Relaxed surfaces of FeReB4 (Pmma)

Miller indices refer to the conventional cell with roughly a = 7.1 Å, b = 2.9 Å, c = 4.8 Å. A slab's termination, or an adsorbate's site, needn't be the most stable one. Unless it was free, the lattice is the bulk crystal's, which may come from another functional.

A (001) slab (16 B, 4 Fe and 4 Re atoms), relaxed in RPBE:
24
Lattice="2.9059 0 0 0 7.2184 0 0 0 22.7562" pbc="T T F"
B 0 3.859 7.418
B 0 6.969 7.418
Fe 0 1.805 7.485
B 1.453 0.428 7.987
B 1.453 3.181 7.987
Re 1.453 5.414 8.046
Re 1.453 1.805 9.782
B 1.453 4.018 9.752
B 1.453 6.81 9.752
Fe 0 5.414 10.546
B 0 0.311 10.564
B 0 3.299 10.564
Fe 0 1.805 12.21
B 0 3.92 12.192
B 0 6.908 12.192
B 1.453 0.409 13.005
B 1.453 3.201 13.005
Re 1.453 5.414 12.975
Re 1.453 1.805 14.71
B 1.453 4.037 14.769
B 1.453 6.791 14.769
B 0 0.25 15.338
B 0 3.36 15.338
Fe 0 5.414 15.272

A (001) slab with C added as an adsorbate (32 B, 1 C, 8 Fe and 8 Re atoms, net moment 0.8 μB), relaxed in RPBE with the first 24 atoms held:
49
Lattice="5.8117 0 0 0 7.2184 0 0 0 22.7562" pbc="T T F"
Fe 0 1.805 6.235
Fe 2.906 1.805 6.235
B 0 3.859 6.168
B 2.906 3.859 6.168
B 0 6.969 6.168
B 2.906 6.969 6.168
B 1.453 0.428 6.737
B 4.359 0.428 6.737
B 1.453 3.181 6.737
B 4.359 3.181 6.737
Re 1.453 5.414 6.796
Re 4.359 5.414 6.796
Re 1.453 1.805 8.532
Re 4.359 1.805 8.532
B 1.453 4.018 8.502
B 4.359 4.018 8.502
B 1.453 6.81 8.502
B 4.359 6.81 8.502
B 0 0.311 9.314
B 2.906 0.311 9.314
B 0 3.299 9.314
B 2.906 3.299 9.314
Fe 0 5.414 9.296
Fe 2.906 5.414 9.296
Fe 2.906 1.805 10.915
B 0 3.921 10.946
B 2.906 3.925 10.941
B 0 6.907 10.946
B 2.906 6.903 10.941
Fe 0 1.805 10.953
Re 1.437 5.414 11.741
Re 4.375 5.414 11.741
B 1.454 0.397 11.752
B 4.357 0.397 11.752
B 1.454 3.212 11.752
B 4.357 3.212 11.752
Re 1.515 1.805 13.407
Re 4.297 1.805 13.407
B 1.396 4.03 13.528
B 4.415 4.03 13.528
B 1.396 6.798 13.528
B 4.416 6.798 13.528
B 2.906 0.217 14.019
B 2.906 3.392 14.019
Fe 2.906 5.414 13.993
Fe 0 5.414 14.171
B 0 0.377 14.423
B 0 3.232 14.423
C 0 1.805 14.971

A (001) slab with O added as an adsorbate (32 B, 8 Fe, 1 O and 8 Re atoms, net moment 0.7 μB), relaxed in RPBE with the first 24 atoms held:
49
Lattice="5.8117 0 0 0 7.2184 0 0 0 22.7562" pbc="T T F"
Fe 0 1.805 6.235
Fe 2.906 1.805 6.235
B 0 3.859 6.168
B 2.906 3.859 6.168
B 0 6.969 6.168
B 2.906 6.969 6.168
B 1.453 0.428 6.737
B 4.359 0.428 6.737
B 1.453 3.181 6.737
B 4.359 3.181 6.737
Re 1.453 5.414 6.796
Re 4.359 5.414 6.796
Re 1.453 1.805 8.532
Re 4.359 1.805 8.532
B 1.453 4.018 8.502
B 4.359 4.018 8.502
B 1.453 6.81 8.502
B 4.359 6.81 8.502
B 0 0.311 9.314
B 2.906 0.311 9.314
B 0 3.299 9.314
B 2.906 3.299 9.314
Fe 0 5.414 9.296
Fe 2.906 5.414 9.296
B 0 3.918 10.937
B 2.906 3.919 10.94
B 0 6.917 10.945
B 2.906 6.916 10.948
Fe 0 1.808 10.958
Fe 2.906 1.806 10.961
Re 1.444 5.414 11.714
Re 4.368 5.414 11.714
B 1.446 0.414 11.765
B 4.366 0.414 11.765
B 1.447 3.194 11.76
B 4.365 3.194 11.76
B 1.43 4.019 13.426
B 4.382 4.019 13.426
Re 1.461 1.8 13.488
Re 4.351 1.799 13.488
B 1.433 6.787 13.524
B 4.378 6.787 13.524
Fe 2.906 5.415 13.98
B 2.906 0.255 14.067
B 2.906 3.386 14.064
Fe 0 5.404 14.1
B 0 0.266 14.154
B 0 3.362 14.451
O 0 4.11 15.582

A (001) slab with O added as an adsorbate (32 B, 8 Fe, 1 O and 8 Re atoms, net moment 0.4 μB), relaxed in RPBE with the first 24 atoms held:
49
Lattice="5.8117 0 0 0 7.2184 0 0 0 22.7562" pbc="T T F"
Fe 0 1.805 6.235
Fe 2.906 1.805 6.235
B 0 3.859 6.168
B 2.906 3.859 6.168
B 0 6.969 6.168
B 2.906 6.969 6.168
B 1.453 0.428 6.737
B 4.359 0.428 6.737
B 1.453 3.181 6.737
B 4.359 3.181 6.737
Re 1.453 5.414 6.796
Re 4.359 5.414 6.796
Re 1.453 1.805 8.532
Re 4.359 1.805 8.532
B 1.453 4.018 8.502
B 4.359 4.018 8.502
B 1.453 6.81 8.502
B 4.359 6.81 8.502
B 0 0.311 9.314
B 2.906 0.311 9.314
B 0 3.299 9.314
B 2.906 3.299 9.314
Fe 0 5.414 9.296
Fe 2.906 5.414 9.296
B 0 3.919 10.943
B 2.905 3.921 10.94
B 0 6.916 10.944
B 2.905 6.909 10.942
Fe 0 1.809 10.959
Fe 2.906 1.802 10.97
Re 1.452 5.414 11.722
Re 4.359 5.414 11.721
B 1.459 0.412 11.756
B 4.352 0.412 11.756
B 1.457 3.202 11.76
B 4.354 3.202 11.76
Re 1.466 1.817 13.457
Re 4.344 1.817 13.457
B 1.443 4.035 13.484
B 4.368 4.035 13.484
B 1.48 6.786 13.527
B 4.331 6.786 13.528
B 5.811 0.217 13.965
Fe -0.001 5.438 14.033
Fe 2.905 5.412 13.988
B 2.905 0.236 14.146
B 2.905 3.406 14.11
B -0.001 3.363 14.288
O 5.811 2.329 15.218

A (001) slab (32 B, 8 Fe and 8 Re atoms), relaxed in RPBE with the first 24 atoms held:
48
Lattice="5.8117 0 0 0 7.2184 0 0 0 22.7562" pbc="T T F"
Fe 0 1.805 6.235
Fe 2.906 1.805 6.235
B 0 3.859 6.168
B 2.906 3.859 6.168
B 0 6.969 6.168
B 2.906 6.969 6.168
B 1.453 0.428 6.737
B 4.359 0.428 6.737
B 1.453 3.181 6.737
B 4.359 3.181 6.737
Re 1.453 5.414 6.796
Re 4.359 5.414 6.796
Re 1.453 1.805 8.532
Re 4.359 1.805 8.532
B 1.453 4.018 8.502
B 4.359 4.018 8.502
B 1.453 6.81 8.502
B 4.359 6.81 8.502
B 0 0.311 9.314
B 2.906 0.311 9.314
B 0 3.299 9.314
B 2.906 3.299 9.314
Fe 0 5.414 9.296
Fe 2.906 5.414 9.296
B 0 3.92 10.942
B 2.906 3.921 10.941
B 0 6.909 10.943
B 2.906 6.908 10.943
Fe 0 1.806 10.957
Fe 2.906 1.806 10.958
Re 1.453 5.414 11.724
Re 4.359 5.414 11.724
B 1.453 0.41 11.753
B 4.359 0.41 11.753
B 1.453 3.202 11.751
B 4.359 3.202 11.751
Re 1.453 1.807 13.457
Re 4.359 1.807 13.457
B 1.452 4.038 13.518
B 4.36 4.038 13.518
B 1.453 6.792 13.517
B 4.359 6.792 13.517
Fe 0 5.415 14.018
Fe 2.906 5.415 14.02
B 0 0.25 14.085
B 2.906 0.253 14.085
B 0 3.362 14.087
B 2.906 3.36 14.083
